Relaxed structures from a DFT study of CH2OH adsorbed on Mo(110) precovered with 1.7 PhEt per nm²

They can include metastable forms and reference structures, such as a clean host or a free molecule. Learned potentials proposed many of the starting structures, and made any amorphous part.

A slab (C25H33Mo100O), relaxed in rev-vdW-DF2 with the first 50 atoms held:
159
Lattice="13.6343 0 0 -4.5448 12.8545 0 0 0 25" pbc="T T F"
Mo 0 0 6
Mo 2.727 0 6
Mo 5.454 0 6
Mo 8.181 0 6
Mo 10.907 0 6
Mo -0.909 2.571 6
Mo 1.818 2.571 6
Mo 4.545 2.571 6
Mo 7.272 2.571 6
Mo 9.998 2.571 6
Mo -1.818 5.142 6
Mo 0.909 5.142 6
Mo 3.636 5.142 6
Mo 6.363 5.142 6
Mo 9.089 5.142 6
Mo -2.727 7.713 6
Mo 0 7.713 6
Mo 2.727 7.713 6
Mo 5.454 7.713 6
Mo 8.181 7.713 6
Mo -3.636 10.284 6
Mo -0.909 10.284 6
Mo 1.818 10.284 6
Mo 4.545 10.284 6
Mo 7.272 10.284 6
Mo 0.909 1.286 8.226
Mo 3.636 1.286 8.226
Mo 6.363 1.286 8.226
Mo 9.089 1.286 8.226
Mo 11.816 1.286 8.226
Mo 0 3.856 8.226
Mo 2.727 3.856 8.226
Mo 5.454 3.856 8.226
Mo 8.181 3.856 8.226
Mo 10.907 3.856 8.226
Mo -0.909 6.427 8.226
Mo 1.818 6.427 8.226
Mo 4.545 6.427 8.226
Mo 7.272 6.427 8.226
Mo 9.999 6.427 8.226
Mo -1.818 8.998 8.226
Mo 0.909 8.998 8.226
Mo 3.636 8.998 8.226
Mo 6.363 8.998 8.226
Mo 9.089 8.998 8.226
Mo -2.727 11.569 8.226
Mo 0 11.569 8.226
Mo 2.727 11.569 8.226
Mo 5.454 11.569 8.226
Mo 8.181 11.569 8.226
Mo -0.897 2.573 10.436
Mo 4.547 2.567 10.441
Mo 0.912 5.13 10.425
Mo 9.083 5.128 10.447
Mo -2.727 7.721 10.432
Mo 4.556 10.278 10.427
Mo 6.37 12.849 10.432
Mo 5.433 0.006 10.452
Mo 8.175 0.002 10.474
Mo 13.628 0.012 10.464
Mo 1.829 2.553 10.477
Mo 7.255 2.596 10.453
Mo 10.007 2.567 10.457
Mo 3.637 5.136 10.469
Mo 11.808 5.143 10.462
Mo 6.372 5.156 10.45
Mo -0.001 7.712 10.471
Mo 2.718 7.71 10.465
Mo 5.457 7.722 10.465
Mo 8.194 7.695 10.461
Mo -3.635 10.293 10.477
Mo -0.903 10.289 10.452
Mo 1.826 10.285 10.462
Mo 7.276 10.275 10.479
Mo -1.826 12.84 10.454
Mo 0.913 1.27 12.591
Mo 9.068 1.316 12.568
Mo -0.013 3.845 12.576
Mo 8.2 3.848 12.572
Mo 10.925 3.85 12.583
Mo 2.669 3.908 12.606
Mo -0.86 6.379 12.565
Mo 4.567 6.427 12.574
Mo 7.266 6.444 12.593
Mo 0.947 9.039 12.637
Mo 3.619 8.967 12.636
Mo 6.331 8.986 12.582
Mo -2.714 11.573 12.576
Mo 0.031 11.564 12.581
Mo 2.74 11.573 12.557
Mo 3.646 1.292 12.688
Mo 6.392 1.265 12.748
Mo 11.812 1.285 12.677
Mo 5.448 3.854 12.7
Mo 1.854 6.395 12.684
Mo 10.017 6.419 12.669
Mo -1.805 8.975 12.687
Mo 5.47 11.571 12.7
Mo 8.192 11.562 12.747
Mo 9.089 8.997 12.755
C 2.066 8.533 14.507
C 10.196 0.531 14.57
C 3.875 3.078 14.585
C -2.036 7.115 14.577
H 3.155 8.753 14.737
H 9.301 1.154 14.814
C 6.316 2.852 14.829
H 2.987 3.703 14.85
H -1.148 6.489 14.831
C 10.312 6.452 14.846
O 1.854 7.09 14.844
C 9.154 7.312 14.806
C 12.648 0.398 14.864
C 4.861 0.824 14.874
C 11.465 1.199 14.867
C 6.192 1.406 14.931
C 3.693 1.652 14.869
C 5.168 3.731 14.868
C -1.862 8.543 14.86
C 9.264 8.764 14.925
C -3.043 9.354 14.88
C 6.708 11.183 14.864
C 8.023 11.801 14.93
C 5.485 11.949 14.864
H -0.05 0.857 15.207
H 7.271 3.275 15.175
H 11.053 4.478 15.241
H 8.202 6.88 15.151
H 6.629 10.149 15.222
H -2.94 10.384 15.239
H 0.216 12.64 15.215
H 2.773 1.3 15.34
H 11.474 2.191 15.321
H 2.647 6.737 15.299
H 1.515 9.127 15.264
H 3.37 11.819 15.29
H 6.981 0.851 15.442
H 4.475 5.694 15.394
H -0.956 8.892 15.359
H 9.31 4.68 15.518
H 8.476 9.281 15.475
H 8.821 11.279 15.459
C 10.289 5.175 15.652
H 6.195 5.437 15.661
H 4.308 10.387 15.722
C 4.333 11.49 15.733
C 5.21 4.947 15.764
C 10.567 5.407 17.143
H 8.982 0.244 17.214
C 4.931 4.611 17.234
C 4.442 11.998 17.178
H 11.555 5.87 17.292
H 3.938 4.151 17.353
H 5.677 3.897 17.617
H 9.811 6.078 17.58
H 5.38 11.654 17.641
H 10.547 4.458 17.701
H 3.603 11.634 17.79
H 4.968 5.513 17.863

A slab (C25H33Mo100O), relaxed in rev-vdW-DF2 with the first 50 atoms held:
159
Lattice="13.6343 0 0 -4.5448 12.8545 0 0 0 25" pbc="T T F"
Mo 0 0 6
Mo 2.727 0 6
Mo 5.454 0 6
Mo 8.181 0 6
Mo 10.907 0 6
Mo -0.909 2.571 6
Mo 1.818 2.571 6
Mo 4.545 2.571 6
Mo 7.272 2.571 6
Mo 9.998 2.571 6
Mo -1.818 5.142 6
Mo 0.909 5.142 6
Mo 3.636 5.142 6
Mo 6.363 5.142 6
Mo 9.089 5.142 6
Mo -2.727 7.713 6
Mo 0 7.713 6
Mo 2.727 7.713 6
Mo 5.454 7.713 6
Mo 8.181 7.713 6
Mo -3.636 10.284 6
Mo -0.909 10.284 6
Mo 1.818 10.284 6
Mo 4.545 10.284 6
Mo 7.272 10.284 6
Mo 0.909 1.286 8.226
Mo 3.636 1.286 8.226
Mo 6.363 1.286 8.226
Mo 9.089 1.286 8.226
Mo 11.816 1.286 8.226
Mo 0 3.856 8.226
Mo 2.727 3.856 8.226
Mo 5.454 3.856 8.226
Mo 8.181 3.856 8.226
Mo 10.907 3.856 8.226
Mo -0.909 6.427 8.226
Mo 1.818 6.427 8.226
Mo 4.545 6.427 8.226
Mo 7.272 6.427 8.226
Mo 9.999 6.427 8.226
Mo -1.818 8.998 8.226
Mo 0.909 8.998 8.226
Mo 3.636 8.998 8.226
Mo 6.363 8.998 8.226
Mo 9.089 8.998 8.226
Mo -2.727 11.569 8.226
Mo 0 11.569 8.226
Mo 2.727 11.569 8.226
Mo 5.454 11.569 8.226
Mo 8.181 11.569 8.226
Mo 5.461 0.009 10.432
Mo 10.906 0.004 10.443
Mo -0.907 2.58 10.449
Mo 1.811 2.559 10.442
Mo 7.287 2.553 10.445
Mo 9.084 5.142 10.441
Mo 3.634 5.152 10.429
Mo -2.715 7.716 10.426
Mo -0.906 10.285 10.44
Mo 13.618 0.02 10.453
Mo 4.545 2.578 10.46
Mo 10.005 2.562 10.467
Mo -1.815 5.15 10.462
Mo 0.918 5.124 10.458
Mo 6.366 5.147 10.48
Mo -0.001 7.708 10.473
Mo 2.725 7.73 10.47
Mo 5.462 7.714 10.457
Mo 8.187 7.705 10.461
Mo 1.804 10.303 10.47
Mo 4.54 10.281 10.459
Mo 7.253 10.291 10.468
Mo 9.998 10.279 10.458
Mo -1.805 12.848 10.451
Mo 3.651 12.832 10.481
Mo 0.953 1.288 12.545
Mo 10.942 3.874 12.546
Mo 3.649 1.275 12.579
Mo 6.353 1.292 12.573
Mo 5.481 3.806 12.586
Mo 0.011 3.88 12.602
Mo 8.209 3.867 12.631
Mo -0.944 6.426 12.576
Mo 9.999 6.404 12.614
Mo 3.641 9 12.566
Mo 6.38 8.964 12.568
Mo 9.077 9.001 12.57
Mo 2.698 11.549 12.571
Mo -2.771 11.604 12.577
Mo 8.19 11.56 12.65
Mo 9.065 1.294 12.665
Mo 11.827 1.32 12.711
Mo 2.741 3.848 12.655
Mo 1.799 6.441 12.741
Mo 4.512 6.399 12.678
Mo 7.284 6.412 12.66
Mo -1.821 9.008 12.7
Mo -0.014 11.582 12.683
Mo 0.901 8.987 12.75
Mo 5.462 11.55 12.755
C 8.584 5.637 14.388
C 4.24 4.497 14.586
C -1.632 10.831 14.569
C 1.792 4.7 14.74
H 9.607 5.988 14.727
C 9.503 0.079 14.765
C 10.296 1.306 14.785
C 2.952 3.837 14.831
H 5.126 3.87 14.849
H 8.472 4.622 14.841
C -0.6 8.612 14.848
H -2.526 11.456 14.815
C 7.045 11.611 14.762
C 7.834 12.836 14.798
C 11.725 1.251 14.94
C 4.412 5.927 14.852
C 1.903 6.153 14.903
C 3.232 6.734 14.885
H 7.836 7.4 14.914
C 0.721 9.222 14.932
C -1.816 9.395 14.861
C 0.811 10.672 14.885
C -0.36 11.485 14.876
O 7.551 6.458 15.031
C 5.6 11.636 14.958
H 9.806 2.222 15.127
H 0.829 4.264 15.065
H 5.62 8.795 15.055
H 7.55 10.703 15.104
H 8.869 12.769 15.142
H 8.481 0.153 15.152
H 3.676 1.86 15.239
H -0.69 7.58 15.21
H 3.332 7.761 15.249
H 1.749 11.121 15.233
H 5.329 6.275 15.328
H -0.342 12.48 15.323
H 12.249 2.083 15.41
H 9.729 9.406 15.364
H 1.926 2.062 15.459
H 1.116 6.659 15.464
H 1.511 8.688 15.464
C 2.901 2.556 15.628
H 10.565 7.879 15.707
H 3.887 10.566 15.666
C -2.959 8.976 15.759
C 4.952 10.675 15.941
C 5.595 9.298 16.047
H 6.625 9.348 16.434
H 5.022 8.648 16.725
H 4.967 11.148 16.943
C 3.131 2.781 17.129
C -2.759 9.418 17.216
H 4.114 3.239 17.311
H -2.677 10.513 17.29
H 2.364 3.452 17.543
H -1.837 8.984 17.632
H 3.089 1.829 17.681
H 10.031 9.096 17.846

A slab (C25H33Mo100O), relaxed in rev-vdW-DF2 with the first 50 atoms held:
159
Lattice="13.6343 0 0 -4.5448 12.8545 0 0 0 25" pbc="T T F"
Mo 0 0 6
Mo 2.727 0 6
Mo 5.454 0 6
Mo 8.181 0 6
Mo 10.907 0 6
Mo -0.909 2.571 6
Mo 1.818 2.571 6
Mo 4.545 2.571 6
Mo 7.272 2.571 6
Mo 9.998 2.571 6
Mo -1.818 5.142 6
Mo 0.909 5.142 6
Mo 3.636 5.142 6
Mo 6.363 5.142 6
Mo 9.089 5.142 6
Mo -2.727 7.713 6
Mo 0 7.713 6
Mo 2.727 7.713 6
Mo 5.454 7.713 6
Mo 8.181 7.713 6
Mo -3.636 10.284 6
Mo -0.909 10.284 6
Mo 1.818 10.284 6
Mo 4.545 10.284 6
Mo 7.272 10.284 6
Mo 0.909 1.286 8.226
Mo 3.636 1.286 8.226
Mo 6.363 1.286 8.226
Mo 9.089 1.286 8.226
Mo 11.816 1.286 8.226
Mo 0 3.856 8.226
Mo 2.727 3.856 8.226
Mo 5.454 3.856 8.226
Mo 8.181 3.856 8.226
Mo 10.907 3.856 8.226
Mo -0.909 6.427 8.226
Mo 1.818 6.427 8.226
Mo 4.545 6.427 8.226
Mo 7.272 6.427 8.226
Mo 9.999 6.427 8.226
Mo -1.818 8.998 8.226
Mo 0.909 8.998 8.226
Mo 3.636 8.998 8.226
Mo 6.363 8.998 8.226
Mo 9.089 8.998 8.226
Mo -2.727 11.569 8.226
Mo 0 11.569 8.226
Mo 2.727 11.569 8.226
Mo 5.454 11.569 8.226
Mo 8.181 11.569 8.226
Mo 2.736 0 10.437
Mo 4.562 2.575 10.441
Mo 10.008 2.563 10.44
Mo 0.91 5.121 10.448
Mo 2.731 7.704 10.437
Mo -3.631 10.282 10.428
Mo 4.557 10.287 10.443
Mo 5.45 0.011 10.464
Mo 13.631 0.004 10.476
Mo 1.837 2.567 10.47
Mo 7.287 2.554 10.47
Mo 12.715 2.589 10.451
Mo 3.621 5.141 10.469
Mo 6.337 5.149 10.454
Mo 9.096 5.132 10.468
Mo -1.808 5.156 10.451
Mo -2.718 7.722 10.46
Mo 0.011 7.701 10.457
Mo 5.445 7.718 10.459
Mo 8.194 7.702 10.46
Mo -0.931 10.291 10.455
Mo 1.817 10.287 10.479
Mo 7.289 10.275 10.461
Mo 3.635 12.837 10.45
Mo 6.345 12.852 10.455
Mo 0.89 1.307 12.571
Mo 6.372 1.263 12.589
Mo 5.47 3.834 12.577
Mo 0.01 3.853 12.579
Mo 2.757 3.853 12.589
Mo 8.14 3.855 12.575
Mo -0.927 6.429 12.579
Mo 9.986 6.408 12.632
Mo 7.314 6.453 12.64
Mo -1.797 8.975 12.58
Mo 0.88 9.009 12.581
Mo 6.356 9.002 12.559
Mo 9.088 9.009 12.632
Mo 8.19 11.533 12.574
Mo 2.75 11.573 12.573
Mo 5.471 11.557 12.588
Mo 11.851 1.249 12.746
Mo 3.646 1.27 12.692
Mo 9.109 1.292 12.707
Mo 10.906 3.847 12.689
Mo 1.825 6.418 12.677
Mo 4.596 6.404 12.75
Mo 3.646 8.968 12.695
Mo -2.706 11.57 12.695
Mo 0.03 11.541 12.759
C 8.807 6.911 14.488
C 2.008 0.457 14.571
C 9.346 3.057 14.588
C 2.037 8.209 14.577
H 7.741 6.621 14.746
C 10.353 0.816 14.816
H 1.125 1.093 14.819
O 8.944 8.363 14.832
H 1.15 8.838 14.829
C 4.453 0.264 14.901
C 3.292 1.097 14.872
C 11.683 1.407 14.923
C 9.15 1.623 14.871
C 11.796 2.853 14.858
H 8.459 3.682 14.851
C 10.635 3.692 14.869
C 3.005 5.948 14.872
C 4.339 6.522 14.942
C 1.844 6.784 14.864
C 4.467 7.966 14.883
C 3.332 8.849 14.873
C -1.528 11.081 14.851
C -0.202 11.672 14.947
C -2.73 11.881 14.868
H 8.054 8.716 15.061
H -0.887 3.289 15.191
H 2.894 4.911 15.212
H 9.41 6.37 15.239
H 5.419 8.39 15.23
H -1.623 10.041 15.195
H 2.696 10.876 15.209
H 5.722 12.634 15.175
H 5.389 0.698 15.26
H 3.317 2.081 15.344
H 0.916 6.439 15.323
H 8.784 11.789 15.27
H 12.461 0.847 15.444
H 10.685 4.667 15.356
H 5.132 5.941 15.419
H 7.132 1.814 15.532
H 0.581 11.11 15.46
H 7.776 0.163 15.644
H 4.39 10.557 15.603
C 3.374 10.129 15.676
H 9.698 10.35 15.738
C -3.897 11.45 15.728
C 8.029 1.225 15.803
C 2.985 9.934 17.147
H 0.766 0.226 17.188
H 1.962 9.536 17.239
C -3.795 11.98 17.166
C 8.378 1.467 17.279
H 8.62 2.526 17.459
H 9.253 0.868 17.576
H 3.665 9.22 17.638
H -2.87 11.624 17.646
H 3.03 10.886 17.698
H 8.986 11.641 17.773
H 7.537 1.192 17.934

A slab (C24H30Mo100), relaxed in rev-vdW-DF2 with the first 50 atoms held:
154
Lattice="13.6343 0 0 -4.5448 12.8545 0 0 0 25" pbc="T T F"
Mo 0 0 6
Mo 2.727 0 6
Mo 5.454 0 6
Mo 8.181 0 6
Mo 10.907 0 6
Mo -0.909 2.571 6
Mo 1.818 2.571 6
Mo 4.545 2.571 6
Mo 7.272 2.571 6
Mo 9.998 2.571 6
Mo -1.818 5.142 6
Mo 0.909 5.142 6
Mo 3.636 5.142 6
Mo 6.363 5.142 6
Mo 9.089 5.142 6
Mo -2.727 7.713 6
Mo 0 7.713 6
Mo 2.727 7.713 6
Mo 5.454 7.713 6
Mo 8.181 7.713 6
Mo -3.636 10.284 6
Mo -0.909 10.284 6
Mo 1.818 10.284 6
Mo 4.545 10.284 6
Mo 7.272 10.284 6
Mo 0.909 1.286 8.226
Mo 3.636 1.286 8.226
Mo 6.363 1.286 8.226
Mo 9.089 1.286 8.226
Mo 11.816 1.286 8.226
Mo 0 3.856 8.226
Mo 2.727 3.856 8.226
Mo 5.454 3.856 8.226
Mo 8.181 3.856 8.226
Mo 10.907 3.856 8.226
Mo -0.909 6.427 8.226
Mo 1.818 6.427 8.226
Mo 4.545 6.427 8.226
Mo 7.272 6.427 8.226
Mo 9.999 6.427 8.226
Mo -1.818 8.998 8.226
Mo 0.909 8.998 8.226
Mo 3.636 8.998 8.226
Mo 6.363 8.998 8.226
Mo 9.089 8.998 8.226
Mo -2.727 11.569 8.226
Mo 0 11.569 8.226
Mo 2.727 11.569 8.226
Mo 5.454 11.569 8.226
Mo 8.181 11.569 8.226
Mo -0.898 2.573 10.434
Mo 4.547 2.565 10.444
Mo 0.912 5.137 10.431
Mo 9.083 5.127 10.447
Mo -2.728 7.72 10.434
Mo 2.73 7.712 10.448
Mo 4.553 10.284 10.429
Mo 6.37 12.853 10.43
Mo 5.436 0.002 10.459
Mo 8.174 0.003 10.472
Mo 13.628 0.012 10.462
Mo 1.829 2.554 10.477
Mo 7.256 2.595 10.452
Mo 10.008 2.567 10.456
Mo 3.645 5.135 10.472
Mo 11.808 5.144 10.463
Mo 6.368 5.16 10.457
Mo -0.004 7.718 10.467
Mo 5.456 7.715 10.466
Mo 8.192 7.693 10.464
Mo -3.636 10.293 10.476
Mo -0.901 10.292 10.454
Mo 1.823 10.283 10.459
Mo 7.273 10.274 10.476
Mo -1.824 12.84 10.455
Mo 0.912 1.268 12.588
Mo 9.058 1.307 12.568
Mo 8.197 3.847 12.571
Mo 10.924 3.846 12.582
Mo -0.002 3.858 12.579
Mo 2.668 3.903 12.605
Mo -0.844 6.375 12.597
Mo 1.829 6.435 12.616
Mo 4.521 6.446 12.598
Mo 7.261 6.448 12.588
Mo 0.926 8.975 12.593
Mo 3.636 9.004 12.59
Mo 6.341 8.996 12.58
Mo 0.022 11.548 12.587
Mo 2.735 11.536 12.575
Mo -2.715 11.573 12.576
Mo 3.651 1.286 12.689
Mo 11.815 1.286 12.671
Mo 5.444 3.856 12.69
Mo 10.019 6.414 12.669
Mo -1.821 8.979 12.686
Mo 5.471 11.582 12.696
Mo 8.192 11.565 12.75
Mo 6.393 1.262 12.751
Mo 9.089 8.998 12.751
C 10.166 0.498 14.578
C 3.875 3.094 14.583
C -2.06 7.09 14.582
H 9.269 1.115 14.825
C 6.316 2.885 14.822
H 2.987 3.72 14.846
C 10.289 6.43 14.849
H -1.171 6.462 14.838
C 9.133 7.292 14.798
C 6.688 11.153 14.847
C 12.62 0.373 14.872
C 4.875 0.85 14.901
C 11.436 1.171 14.861
C 6.2 1.437 14.936
C 3.704 1.668 14.873
C 5.163 3.755 14.862
C -1.883 8.517 14.861
C 9.246 8.743 14.925
C -3.06 9.329 14.894
C 8.001 11.777 14.931
C 5.462 11.916 14.863
H 8.177 6.861 15.135
H -0.082 0.835 15.22
H 7.269 3.316 15.164
H 11.027 4.455 15.244
H 6.61 10.114 15.197
H 0.235 12.669 15.249
H 2.781 1.313 15.337
H 11.441 2.162 15.318
H -0.967 8.866 15.343
H -2.955 10.359 15.255
H 3.344 11.803 15.26
H 6.995 0.889 15.447
H 4.421 5.712 15.36
H 9.28 4.652 15.495
H 8.457 9.261 15.471
H 8.797 11.256 15.466
C 10.256 5.148 15.646
H 6.164 5.507 15.585
H 4.241 10.33 15.624
C 5.192 5 15.72
C 4.296 11.431 15.696
C 10.51 5.373 17.143
C 4.958 4.692 17.205
C 4.396 11.866 17.164
H 8.962 0.109 17.253
H 11.494 5.835 17.31
H 3.978 4.214 17.359
H 5.73 4.009 17.59
H 9.746 6.04 17.571
H 5.318 11.477 17.624
H 10.482 4.421 17.695
H 3.539 11.494 17.745
H 4.983 5.613 17.807
